Y2VCo2 (Immm)

This crystal was derived from Y2TaCo2 (Immm; itself a constructed crystal) by replacing Ta by V.

How was it computed?
VASP relaxed the cell in r2SCAN, with PBE PAW potentials (V_sv, Co, Y_sv), a 500 eV cutoff, Gaussian smearing of 0.1 eV. That geometry also served for RPA@r2SCAN (VASP). A copy was also relaxed with PBEsol (VASP).

Computing times, on virtual CPUs of a shared Intel Xeon server
Method | k-points | One run
r2SCAN (VASP) | 12×12×12 | 5.2 min on 16 CPUs
PBEsol (VASP) | 12×12×12 | 2.1 min on 8 CPUs
RPA@r2SCAN (VASP) | n/a | 2.8 h on 16 CPUs
One run is the wall time to compute the 5-atom cell from scratch, at fixed geometry with those k-points, plus any analysis of its bands, orbitals and charges, which differs between methods. The RPA's time for a cell covers about twenty starts of its program, on the primitive cell and several k-meshes, which count as one run.

The properties listed below are for a state with no moment on Co. The RPA's numerical error is about 5 meV per atom in a crystal with a clear gap and 15 in one without, or at times three times that, so it doesn't resolve smaller differences. Its formation energies count from magnetic elements whose own energies can be 0.1 to 0.2 eV per atom off. The density of states is a broadened average over interpolated bands, and can be 20% or more from the value at the Fermi level itself.

Where are the atoms?
The crystal is orthorhombic (Immm). Its primitive cell in extended XYZ format, in Å:
5
Lattice="1.8419 -2.7596 4.4705 -1.8419 2.7596 4.4705 -1.8419 -2.7596 -4.4705" pbc="T T T"
Co 0 -1.374 0
Co 0 -4.145 0
Y 0 0 2.692
Y 0 0 6.249
V -1.842 0 0

What is known of its stability?
At 0 K, the machine-learned potential PET-OMat-S finds no imaginary vibration in a supercell of 40 atoms.

What does the calculation predict?
Property | Method and value
Formation energy (eV/atom) | r2SCAN gives −0.038, PBEsol gives −0.156, RPA@r2SCAN gives −0.076
Volume per atom (Å³) | r2SCAN gives 18.18, PBEsol gives 17.50
Density of states at E_F (states/eV per atom) | r2SCAN gives 1.12, PBEsol gives 1.13

It has no band gap in r2SCAN, and the states at the Fermi level are mainly V d and Co d.